Relaxed structures from a DFT study of these cases:
- a single W adatom on TiN(111), with a full layer of NH in the places of the next N
- a 2-atom W cluster on TiN(111), with a full layer of NH in the places of the next N
- a 3-atom W cluster on TiN(111), with a full layer of NH in the places of the next N
- a 4-atom W cluster on TiN(111), with a full layer of NH in the places of the next N
- a 5-atom W cluster on TiN(111), with a full layer of NH in the places of the next N
- a 6-atom W cluster on TiN(111), with a full layer of NH in the places of the next N

They can include metastable forms and reference structures, such as a clean host or a free molecule. Learned potentials proposed many of the starting structures, and made any amorphous part.

A slab (H12N48O12Ti48W6), relaxed in r2SCAN+rVV10 with the first 48 atoms held:
126
Lattice="10.3475 0 0 -5.1737 8.9612 0 0 0 28.9" pbc="T T F"
O 1.725 0 2
O 6.898 0 2
O -0.862 1.494 2
O 4.311 1.494 2
O 1.725 2.987 2
O 6.898 2.987 2
O -0.862 4.481 2
O 4.311 4.481 2
O -3.449 5.974 2
O 1.725 5.974 2
O -0.862 7.468 2
O 4.311 7.468 2
Ti 3.449 0 2.95
Ti 8.623 0 2.95
Ti 0.862 1.494 2.95
Ti 6.036 1.494 2.95
Ti -1.725 2.987 2.95
Ti 3.449 2.987 2.95
Ti 0.862 4.481 2.95
Ti 6.036 4.481 2.95
Ti -1.725 5.974 2.95
Ti 3.449 5.974 2.95
Ti -4.312 7.468 2.95
Ti 0.862 7.468 2.95
N 0 0 4.17
N 5.174 0 4.17
N 2.587 1.494 4.17
N 7.761 1.494 4.17
N 0 2.987 4.17
N 5.174 2.987 4.17
N -2.587 4.481 4.17
N 2.587 4.481 4.17
N 0 5.974 4.17
N 5.174 5.974 4.17
N -2.587 7.468 4.17
N 2.587 7.468 4.17
Ti 1.725 0 5.389
Ti 6.898 0 5.389
Ti -0.862 1.494 5.389
Ti 4.311 1.494 5.389
Ti 1.725 2.987 5.389
Ti 6.898 2.987 5.389
Ti -0.862 4.481 5.389
Ti 4.311 4.481 5.389
Ti -3.449 5.974 5.389
Ti 1.725 5.974 5.389
Ti -0.862 7.468 5.389
Ti 4.311 7.468 5.389
N 8.624 0.001 6.608
N 0.862 1.492 6.608
N 6.038 1.49 6.619
N -1.723 2.987 6.61
N 3.445 2.987 6.618
N 0.862 4.483 6.608
N 6.038 4.483 6.617
N -1.723 5.973 6.608
N 3.448 5.976 6.61
N -4.313 7.469 6.608
N 0.86 7.466 6.609
N -1.725 8.959 6.612
Ti 0 -0.001 7.837
Ti 2.579 1.47 7.83
Ti 7.784 1.498 7.83
Ti 0.014 2.989 7.827
Ti -2.566 4.473 7.83
Ti 2.581 4.505 7.83
Ti 0 5.975 7.841
Ti 5.158 5.987 7.826
Ti -2.597 7.451 7.831
Ti 2.581 7.478 7.823
Ti -0.016 8.944 7.832
Ti 5.173 2.987 7.852
N 6.885 0.02 9.05
N -0.849 1.5 9.047
N 1.75 2.988 9.049
N 4.301 1.475 9.053
N 6.915 2.987 9.056
N -0.847 4.474 9.051
N 4.302 4.496 9.056
N 1.724 5.991 9.051
N 6.886 5.953 9.052
N -0.875 7.46 9.054
N 4.298 7.476 9.05
N -3.448 8.946 9.051
Ti 0.831 1.489 10.237
Ti -4.298 7.493 10.249
Ti 6.035 1.48 10.269
Ti -1.685 2.993 10.285
Ti 3.424 2.987 10.263
Ti 0.84 4.482 10.254
Ti 6.052 4.512 10.254
Ti -1.706 5.996 10.25
Ti 3.429 6.006 10.29
Ti 0.875 7.447 10.251
Ti -1.735 8.927 10.297
Ti 3.457 8.948 10.251
N 5.163 2.982 11.247
N 0.003 0.001 11.365
N 0.035 2.985 11.37
N 0 5.974 11.367
N -2.602 7.441 11.376
N 2.572 7.495 11.374
N 5.138 0.029 11.471
N 2.637 1.475 11.465
N 7.77 1.517 11.472
N 7.75 4.436 11.468
N 2.617 4.503 11.47
N 5.147 5.949 11.471
H 1.967 1.472 12.234
H 8.1 0.992 12.289
H 2 4.476 12.286
H -2.28 4.98 12.272
H 5.442 6.502 12.28
H 0.303 8.493 12.298
H 10.338 0 12.382
H -0.041 2.98 12.385
H 0.012 5.977 12.384
H 2.614 7.426 12.388
H -2.564 7.506 12.391
W 6.679 2.911 12.73
W 4.393 1.73 12.805
W 4.424 4.284 12.752
H 3.18 1.485 14.172
W 5.944 4.383 14.84
W 6.112 1.968 14.961
W 3.941 3.058 14.992

A slab (H12N48O12Ti48W6, net moment 1.2 μB), relaxed in RPBE with the first 48 atoms held:
126
Lattice="10.3475 0 0 -5.1737 8.9612 0 0 0 28.9" pbc="T T F"
O 1.725 0 2
O 6.898 0 2
O -0.862 1.494 2
O 4.311 1.494 2
O 1.725 2.987 2
O 6.898 2.987 2
O -0.862 4.481 2
O 4.311 4.481 2
O -3.449 5.974 2
O 1.725 5.974 2
O -0.862 7.468 2
O 4.311 7.468 2
Ti 3.449 0 2.95
Ti 8.623 0 2.95
Ti 0.862 1.494 2.95
Ti 6.036 1.494 2.95
Ti -1.725 2.987 2.95
Ti 3.449 2.987 2.95
Ti 0.862 4.481 2.95
Ti 6.036 4.481 2.95
Ti -1.725 5.974 2.95
Ti 3.449 5.974 2.95
Ti -4.312 7.468 2.95
Ti 0.862 7.468 2.95
N 0 0 4.17
N 5.174 0 4.17
N 2.587 1.494 4.17
N 7.761 1.494 4.17
N 0 2.987 4.17
N 5.174 2.987 4.17
N -2.587 4.481 4.17
N 2.587 4.481 4.17
N 0 5.974 4.17
N 5.174 5.974 4.17
N -2.587 7.468 4.17
N 2.587 7.468 4.17
Ti 1.725 0 5.389
Ti 6.898 0 5.389
Ti -0.862 1.494 5.389
Ti 4.311 1.494 5.389
Ti 1.725 2.987 5.389
Ti 6.898 2.987 5.389
Ti -0.862 4.481 5.389
Ti 4.311 4.481 5.389
Ti -3.449 5.974 5.389
Ti 1.725 5.974 5.389
Ti -0.862 7.468 5.389
Ti 4.311 7.468 5.389
N 0.867 1.497 6.648
N 6.029 1.49 6.648
N -1.724 2.986 6.641
N 3.442 2.986 6.648
N 6.031 4.479 6.643
N -1.724 5.976 6.649
N 3.452 5.975 6.645
N -4.303 7.463 6.647
N 3.454 8.959 6.647
N 3.448 -0.001 6.654
N 0.86 4.482 6.65
N 0.864 7.47 6.652
Ti 2.596 1.496 7.928
Ti 7.755 1.49 7.876
Ti -0.013 2.986 7.892
Ti 5.16 2.978 7.89
Ti 2.578 4.495 7.908
Ti 7.753 4.467 7.891
Ti -0.001 5.983 7.906
Ti 5.174 5.974 7.901
Ti -2.576 7.469 7.916
Ti 2.595 7.464 7.895
Ti -5.152 8.955 7.89
Ti -0.007 8.958 7.934
N 9.476 1.494 9.106
N 1.746 2.979 9.134
N 6.893 3.001 9.109
N -0.864 4.486 9.121
N 4.314 4.488 9.12
N -3.454 5.983 9.118
N 1.729 5.962 9.134
N 4.302 7.469 9.126
N 1.707 8.945 9.133
N 1.75 0.002 9.159
N 4.302 1.48 9.153
N -0.858 7.487 9.168
Ti 8.623 0.068 10.297
Ti 6.044 1.555 10.295
Ti 3.518 3.021 10.35
Ti 0.913 4.424 10.347
Ti 6.055 4.561 10.319
Ti -1.749 5.973 10.296
Ti 0.856 7.38 10.335
Ti 5.963 7.506 10.324
Ti 3.455 0.02 10.398
Ti 0.814 1.463 10.352
Ti 8.611 2.998 10.359
Ti 3.455 5.932 10.363
N 7.76 1.502 11.459
N -0.022 2.973 11.472
N 2.597 4.437 11.484
N 7.749 4.475 11.501
N 5.19 5.989 11.497
N 0.143 8.95 11.546
N 5.112 8.949 11.488
H 6.364 0.101 11.693
N 2.469 1.546 11.703
N 0.004 5.842 11.706
N 5.153 2.886 11.834
N -2.558 7.408 11.765
N 2.579 7.38 11.828
H 2.264 2.57 11.888
H -0.731 5.101 11.862
H 3.53 7.774 12.045
H 6.028 3.394 12.112
H -3.353 6.78 12.051
H 0.044 0.065 12.504
H 7.782 1.52 12.482
H -0.042 2.934 12.495
H -2.593 4.516 12.527
H 2.599 4.592 12.498
H 5.065 5.958 12.512
W 0.028 8.95 13.564
W 2.796 1.28 13.689
W 0.077 6.215 13.694
W -2.028 7.726 13.697
W 4.753 2.475 13.806
W 2.022 7.394 13.788

A slab (H12N48O12Ti48W6, net moment 1.4 μB), relaxed in PBEsol with the first 48 atoms held:
126
Lattice="10.3475 0 0 -5.1737 8.9612 0 0 0 28.9" pbc="T T F"
O 1.725 0 2
O 6.898 0 2
O -0.862 1.494 2
O 4.311 1.494 2
O 1.725 2.987 2
O 6.898 2.987 2
O -0.862 4.481 2
O 4.311 4.481 2
O -3.449 5.974 2
O 1.725 5.974 2
O -0.862 7.468 2
O 4.311 7.468 2
Ti 3.449 0 2.95
Ti 8.623 0 2.95
Ti 0.862 1.494 2.95
Ti 6.036 1.494 2.95
Ti -1.725 2.987 2.95
Ti 3.449 2.987 2.95
Ti 0.862 4.481 2.95
Ti 6.036 4.481 2.95
Ti -1.725 5.974 2.95
Ti 3.449 5.974 2.95
Ti -4.312 7.468 2.95
Ti 0.862 7.468 2.95
N 0 0 4.17
N 5.174 0 4.17
N 2.587 1.494 4.17
N 7.761 1.494 4.17
N 0 2.987 4.17
N 5.174 2.987 4.17
N -2.587 4.481 4.17
N 2.587 4.481 4.17
N 0 5.974 4.17
N 5.174 5.974 4.17
N -2.587 7.468 4.17
N 2.587 7.468 4.17
Ti 1.725 0 5.389
Ti 6.898 0 5.389
Ti -0.862 1.494 5.389
Ti 4.311 1.494 5.389
Ti 1.725 2.987 5.389
Ti 6.898 2.987 5.389
Ti -0.862 4.481 5.389
Ti 4.311 4.481 5.389
Ti -3.449 5.974 5.389
Ti 1.725 5.974 5.389
Ti -0.862 7.468 5.389
Ti 4.311 7.468 5.389
N 3.447 -0.001 6.608
N 0.867 1.496 6.603
N 6.029 1.491 6.601
N -1.724 2.989 6.596
N 3.442 2.986 6.603
N 0.86 4.481 6.605
N 6.032 4.481 6.598
N -1.725 5.977 6.605
N 3.453 5.975 6.6
N -4.304 7.464 6.604
N 0.864 7.469 6.605
N 3.454 8.958 6.602
Ti 7.76 1.493 7.798
Ti -0.014 2.985 7.819
Ti 5.16 2.985 7.814
Ti 2.583 4.494 7.828
Ti 7.754 4.47 7.819
Ti -0.001 5.981 7.829
Ti 5.173 5.975 7.828
Ti -2.578 7.472 7.844
Ti 2.593 7.462 7.822
Ti -5.154 8.957 7.818
Ti 2.594 1.495 7.851
Ti -0.007 8.956 7.85
N 4.299 1.48 9.041
N 9.472 1.497 9.002
N 1.747 2.977 9.025
N 6.898 3.009 9
N -0.865 4.481 9.015
N 4.316 4.49 9.014
N 1.733 5.959 9.025
N 6.888 5.983 9.015
N 4.299 7.467 9.024
N 1.711 8.94 9.018
N 1.75 0.003 9.056
N -0.858 7.488 9.062
Ti 6.048 1.558 10.13
Ti 8.623 0.065 10.164
Ti 0.802 1.46 10.212
Ti 3.52 3.024 10.215
Ti 8.613 2.993 10.231
Ti 0.915 4.423 10.199
Ti 6.049 4.557 10.196
Ti 3.454 5.925 10.227
Ti -1.753 5.969 10.157
Ti 0.855 7.375 10.202
Ti 5.966 7.506 10.195
Ti 3.459 0.025 10.273
N 5.337 0.004 11.333
N 7.747 1.494 11.301
N -0.019 2.98 11.319
N 2.591 4.433 11.336
N 7.751 4.475 11.349
N 5.191 5.994 11.346
N 5.108 8.948 11.336
H 6.394 0.158 11.502
N 2.47 1.573 11.489
N -0.02 5.847 11.493
N 5.179 2.899 11.6
N -2.581 7.398 11.557
N 2.579 7.397 11.611
H 2.235 2.605 11.696
H -0.698 5.039 11.665
H 6.106 3.327 11.898
H -3.355 6.736 11.873
H 3.551 7.756 11.855
H 7.751 1.505 12.332
H -0.019 2.94 12.348
H 0.047 0.065 12.357
H -2.579 4.547 12.379
H 2.58 4.592 12.356
H 5.055 5.958 12.365
W 5.204 0.008 13.317
W 2.824 1.287 13.431
W 0.049 6.26 13.442
W -2.018 7.757 13.443
W 4.765 2.46 13.541
W 1.99 7.414 13.533

A slab (H12N48O12Ti48W6, net moment 0.8 μB), relaxed in RPBE with the first 48 atoms held:
126
Lattice="10.3475 0 0 -5.1737 8.9612 0 0 0 28.9" pbc="T T F"
O 1.725 0 2
O 6.898 0 2
O -0.862 1.494 2
O 4.311 1.494 2
O 1.725 2.987 2
O 6.898 2.987 2
O -0.862 4.481 2
O 4.311 4.481 2
O -3.449 5.974 2
O 1.725 5.974 2
O -0.862 7.468 2
O 4.311 7.468 2
Ti 3.449 0 2.95
Ti 8.623 0 2.95
Ti 0.862 1.494 2.95
Ti 6.036 1.494 2.95
Ti -1.725 2.987 2.95
Ti 3.449 2.987 2.95
Ti 0.862 4.481 2.95
Ti 6.036 4.481 2.95
Ti -1.725 5.974 2.95
Ti 3.449 5.974 2.95
Ti -4.312 7.468 2.95
Ti 0.862 7.468 2.95
N 0 0 4.17
N 5.174 0 4.17
N 2.587 1.494 4.17
N 7.761 1.494 4.17
N 0 2.987 4.17
N 5.174 2.987 4.17
N -2.587 4.481 4.17
N 2.587 4.481 4.17
N 0 5.974 4.17
N 5.174 5.974 4.17
N -2.587 7.468 4.17
N 2.587 7.468 4.17
Ti 1.725 0 5.389
Ti 6.898 0 5.389
Ti -0.862 1.494 5.389
Ti 4.311 1.494 5.389
Ti 1.725 2.987 5.389
Ti 6.898 2.987 5.389
Ti -0.862 4.481 5.389
Ti 4.311 4.481 5.389
Ti -3.449 5.974 5.389
Ti 1.725 5.974 5.389
Ti -0.862 7.468 5.389
Ti 4.311 7.468 5.389
N 3.441 0.019 6.648
N 0.857 1.497 6.645
N 6.039 1.493 6.642
N -1.722 2.983 6.644
N 3.455 2.996 6.647
N 6.051 4.482 6.65
N -1.724 5.984 6.646
N 3.454 5.967 6.647
N 0.857 7.465 6.646
N 6.033 7.47 6.642
N 0.863 4.479 6.654
N 3.44 8.943 6.652
Ti 5.17 0.005 7.875
Ti 10.343 0.006 7.876
Ti 2.567 1.542 7.917
Ti 7.762 1.481 7.881
Ti -0.015 2.976 7.907
Ti 5.184 2.988 7.88
Ti -2.54 4.483 7.919
Ti 2.607 4.481 7.91
Ti -0.012 5.982 7.897
Ti 5.184 5.975 7.884
Ti 2.564 7.418 7.93
Ti -2.594 7.49 7.884
N 1.712 0.019 9.112
N 4.308 1.519 9.118
N 9.466 1.464 9.134
N 1.72 3.007 9.132
N 6.922 2.982 9.112
N 4.343 4.481 9.149
N -3.434 5.987 9.112
N 1.717 5.953 9.138
N 4.292 7.437 9.131
N -0.879 7.497 9.128
N 1.712 8.936 9.121
N -0.847 4.486 9.15
Ti 0.867 4.481 10.2
Ti 3.438 0.039 10.343
Ti 0.831 1.458 10.335
Ti 6.072 4.487 10.33
Ti 3.443 8.947 10.341
Ti 6.054 1.492 10.351
Ti 3.503 3.014 10.404
Ti 8.605 2.965 10.371
Ti 3.471 5.934 10.449
Ti -1.754 6.014 10.361
Ti 0.837 7.485 10.373
Ti 6.027 7.473 10.353
N 5.16 0.056 11.46
N 7.739 1.446 11.481
N 5.275 2.975 11.464
N 5.256 5.992 11.476
N -2.632 7.53 11.464
N 5.146 8.925 11.475
N -2.507 4.503 11.638
N 2.587 1.53 11.681
N 2.519 7.372 11.654
N -0.205 2.728 11.887
N -0.265 6.363 11.892
N 3.148 4.481 12.033
H 2.805 0.846 12.417
H 7.142 4.469 12.39
H -0.685 7.155 12.385
H 2.788 7.978 12.44
H 5.227 0.083 12.48
H 7.694 1.519 12.5
H -0.556 1.954 12.477
H 5.27 2.886 12.481
H 5.27 6.052 12.496
H -2.697 7.427 12.48
H 5.22 8.871 12.493
W 1.668 3.146 12.628
H 3.977 4.435 12.634
W 1.552 5.729 12.778
W -0.728 4.541 12.916
W 1.153 3.778 15.023
W 0.599 6.091 15.085
W -1.217 4.445 15.284

A slab (H12N48O12Ti48W6, net moment 0.6 μB), relaxed in PBEsol with the first 48 atoms held:
126
Lattice="10.3475 0 0 -5.1737 8.9612 0 0 0 28.9" pbc="T T F"
O 1.725 0 2
O 6.898 0 2
O -0.862 1.494 2
O 4.311 1.494 2
O 1.725 2.987 2
O 6.898 2.987 2
O -0.862 4.481 2
O 4.311 4.481 2
O -3.449 5.974 2
O 1.725 5.974 2
O -0.862 7.468 2
O 4.311 7.468 2
Ti 3.449 0 2.95
Ti 8.623 0 2.95
Ti 0.862 1.494 2.95
Ti 6.036 1.494 2.95
Ti -1.725 2.987 2.95
Ti 3.449 2.987 2.95
Ti 0.862 4.481 2.95
Ti 6.036 4.481 2.95
Ti -1.725 5.974 2.95
Ti 3.449 5.974 2.95
Ti -4.312 7.468 2.95
Ti 0.862 7.468 2.95
N 0 0 4.17
N 5.174 0 4.17
N 2.587 1.494 4.17
N 7.761 1.494 4.17
N 0 2.987 4.17
N 5.174 2.987 4.17
N -2.587 4.481 4.17
N 2.587 4.481 4.17
N 0 5.974 4.17
N 5.174 5.974 4.17
N -2.587 7.468 4.17
N 2.587 7.468 4.17
Ti 1.725 0 5.389
Ti 6.898 0 5.389
Ti -0.862 1.494 5.389
Ti 4.311 1.494 5.389
Ti 1.725 2.987 5.389
Ti 6.898 2.987 5.389
Ti -0.862 4.481 5.389
Ti 4.311 4.481 5.389
Ti -3.449 5.974 5.389
Ti 1.725 5.974 5.389
Ti -0.862 7.468 5.389
Ti 4.311 7.468 5.389
N 3.44 0.021 6.603
N 0.857 1.496 6.603
N 6.038 1.494 6.596
N 3.454 2.995 6.605
N 8.626 2.979 6.601
N 0.865 4.478 6.607
N 6.048 4.48 6.602
N -1.727 5.983 6.597
N 3.454 5.965 6.602
N 0.86 7.469 6.598
N 6.033 7.47 6.596
N 3.444 8.945 6.605
Ti 5.168 0.01 7.797
Ti 2.567 1.54 7.849
Ti 7.759 1.474 7.811
Ti -0.009 2.977 7.833
Ti 5.184 2.989 7.808
Ti -2.552 4.476 7.831
Ti 2.605 4.479 7.84
Ti -0.013 5.986 7.805
Ti 5.188 5.974 7.811
Ti 2.575 7.426 7.845
Ti -2.593 7.491 7.802
Ti 5.171 8.96 7.81
N 1.716 0.015 9.014
N 4.31 1.515 9.02
N 9.468 1.461 9.027
N 1.716 3.013 9.037
N 6.917 2.977 9.009
N -0.858 4.483 9.033
N 4.347 4.48 9.039
N -3.438 5.985 9.004
N 1.719 5.958 9.028
N 4.303 7.44 9.029
N -0.882 7.501 9.01
N 1.719 8.945 9.011
Ti 0.842 4.513 10.075
Ti 3.439 0.037 10.223
Ti 0.834 1.457 10.202
Ti 6.054 1.485 10.223
Ti 8.597 2.951 10.225
Ti 6.075 4.477 10.204
Ti -1.768 6.005 10.187
Ti -4.311 7.472 10.225
Ti 0.855 7.508 10.186
Ti 3.447 8.936 10.218
Ti 3.508 3.009 10.257
Ti 3.499 5.947 10.288
N 5.166 0.02 11.313
N 7.743 1.443 11.328
N 5.268 2.972 11.311
N 5.257 5.985 11.324
N -2.6 7.507 11.315
N 5.155 8.926 11.322
N 2.588 1.529 11.498
N -2.505 4.497 11.451
N 2.525 7.363 11.47
N -0.181 6.235 11.559
N -0.207 2.707 11.688
N 3.143 4.477 11.825
H -0.621 7.075 11.984
H 7.152 4.486 12.222
H 5.265 0.037 12.336
H 2.829 0.86 12.252
H -0.574 1.929 12.275
H 5.249 2.873 12.332
H 5.25 6.054 12.347
H -2.652 7.373 12.334
H 2.757 7.975 12.27
H -5.094 8.893 12.343
H 7.701 1.536 12.351
W 1.659 3.152 12.405
H 3.988 4.429 12.415
W 1.572 5.718 12.547
W -0.716 4.513 12.671
W 1.141 3.799 14.749
W 0.604 6.094 14.788
W -1.205 4.465 14.998
